Relaxed crystal structures

SnO2 (Pbcn), relaxed in r2SCAN:
{"group": "Pbcn", "cell": {"a": 4.715, "b": 5.761, "c": 10.583}, "sites": [["Sn", "4a", 0, 0, 0], ["Sn", "4c", 0, 0.3164, 0.25], ["O", "8d", 0.2175, 0.2718, 0.0829], ["O", "8d", 0.7727, 0.0426, 0.1662]]}

Sn7O8 (F-43m), relaxed in r2SCAN:
{"group": "F-43m", "cell": {"a": 10.868}, "sites": [["Sn", "24f", 0.2301, 0, 0], ["Sn", "4c", 0.25, 0.25, 0.25], ["O", "16e", 0.9003, 0.9003, 0.9003], ["O", "16e", 0.1454, 0.1454, 0.1454]]}
